Relaxed structures: I41/a SrZnF4(001) on I4/mmm Sr2TiO4(001)

1 cell of SrZnF4(001) on 2 of Sr2TiO4(001), with [010] along [1-10]; the film is strained by +1.1% and +1.1% in the plane and −1.3% along its normal. The learned potential PET-MAD placed the film on the substrate, for up to three pairs of terminations. DFT then relaxed up to 6 Å on each side of the interface, with the rest of the substrate held and the rest of the film rigid, and the same atoms of each slab alone.

The interface (28 F, 24 O, 19 Sr, 6 Ti and 7 Zn atoms), relaxed in r2SCAN+rVV10:
84
Lattice="3.8813 3.8813 0 -3.8813 3.8813 0 0 0 50.4" pbc="T T F"
O -0.007 3.88 6.659
O 3.875 3.88 6.659
Sr -1.936 1.946 6.826
Sr 1.946 1.946 6.826
Ti 0.002 0.004 8.599
O -0.003 1.942 8.611
O -1.944 3.883 8.613
Ti 0.002 3.885 8.599
O 1.937 3.882 8.613
O -0.003 5.823 8.611
Sr -1.939 1.944 10.458
Sr 1.942 1.944 10.458
O -0.005 3.882 10.612
O 3.876 3.882 10.612
O -1.941 1.941 12.925
O 1.941 1.941 12.925
Sr 0 0 13.084
Sr 0 3.881 13.084
Ti -1.941 1.941 14.915
O 0 1.941 14.915
Ti 1.941 1.941 14.915
O -1.941 3.881 14.915
O 1.941 3.881 14.915
O 0 5.822 14.915
Sr 0 0 16.746
Sr 0 3.881 16.746
O -1.941 1.941 16.905
O 1.941 1.941 16.905
O 0.095 3.876 19.21
O 3.808 3.905 19.217
Sr 1.935 1.973 19.37
Sr 1.949 5.791 19.368
O -1.932 3.897 21.045
O 0 1.941 21.235
Ti -3.858 3.867 21.172
Ti -0.025 3.885 21.218
O 0.029 5.831 21.182
O 1.959 3.85 21.308
Sr 1.905 1.949 23.045
Sr 1.964 5.772 23.018
O -3.627 3.877 23.173
O -0.196 3.958 23.152
F 2.049 3.807 24.713
Zn 0.098 7.584 25.152
F -2.071 2.667 25.252
Sr -0.061 3.897 25.742
F 0.729 1.52 25.907
F -0.464 6.187 26.481
F 1.503 4.245 27.598
F -1.454 3.583 27.723
Sr 1.942 1.988 28.429
Zn 1.883 5.842 28.574
F -0.288 1.574 29.385
F 0.248 6.207 29.493
F 1.599 3.647 30.36
F -1.654 4.254 30.36
Sr -0.027 0.068 31.35
Zn -0.028 3.948 31.355
F -0.33 2.32 32.347
F 0.277 5.578 32.345
F 2.217 3.637 33.209
F -2.269 4.262 33.206
Sr -1.968 2.01 34.202
Zn 1.914 2.009 34.199
F 0.286 2.313 35.192
F -0.341 5.587 35.194
F -2.282 3.647 36.06
F 2.227 4.254 36.06
Zn -0.028 0.067 37.055
Sr -0.027 3.95 37.05
F 0.277 1.696 38.045
F -0.33 6.202 38.047
F -1.623 3.644 38.939
F 1.574 4.255 38.936
Zn -1.969 2.009 39.894
Sr 1.911 2.008 39.927
F -0.345 1.636 40.854
F 0.288 6.26 40.854
F 1.622 3.634 41.846
F -1.68 4.269 41.845
Sr -0.029 0.068 42.758
Zn -0.03 3.95 42.829
F -0.186 2.277 43.695
F 0.122 5.622 43.695

The strained slab of I41/a SrZnF4(001) alone (28 F, 7 Sr and 7 Zn atoms), relaxed in r2SCAN+rVV10:
42
Lattice="3.8813 3.8813 0 -3.8813 3.8813 0 0 0 32" pbc="T T F"
F -2.193 3.833 6.509
F 2.225 4.144 6.509
Zn 0.016 0.105 7.375
Sr 0.016 3.986 7.44
F 0.339 1.757 8.352
F -0.299 6.216 8.358
F -1.549 3.67 9.344
F 1.59 4.305 9.342
Zn -1.924 2.047 10.302
Sr 1.957 2.047 10.273
F -0.289 1.704 11.261
F 0.323 6.272 11.26
F 1.643 3.684 12.157
F -1.611 4.29 12.156
Sr 0.017 0.105 13.147
Zn 0.016 3.985 13.151
F -0.287 2.356 14.143
F 0.32 5.614 14.141
F 2.261 3.673 15.005
F -2.225 4.298 15.002
Sr -1.925 2.046 15.999
Zn 1.958 2.045 15.995
F 0.33 2.349 16.988
F -0.297 5.623 16.991
F -2.238 3.684 17.856
F 2.271 4.29 17.856
Sr 0.017 3.986 18.847
Zn 0.016 0.103 18.851
F 0.32 1.733 19.841
F -0.287 6.238 19.843
F -1.58 3.68 20.735
F 1.618 4.291 20.732
Zn -1.925 2.045 21.69
Sr 1.954 2.045 21.724
F -0.302 1.672 22.65
F 0.332 6.296 22.651
F 1.666 3.67 23.643
F -1.636 4.305 23.642
Sr 0.014 0.104 24.555
Zn 0.014 3.987 24.625
F -0.143 2.313 25.491
F 0.165 5.659 25.491
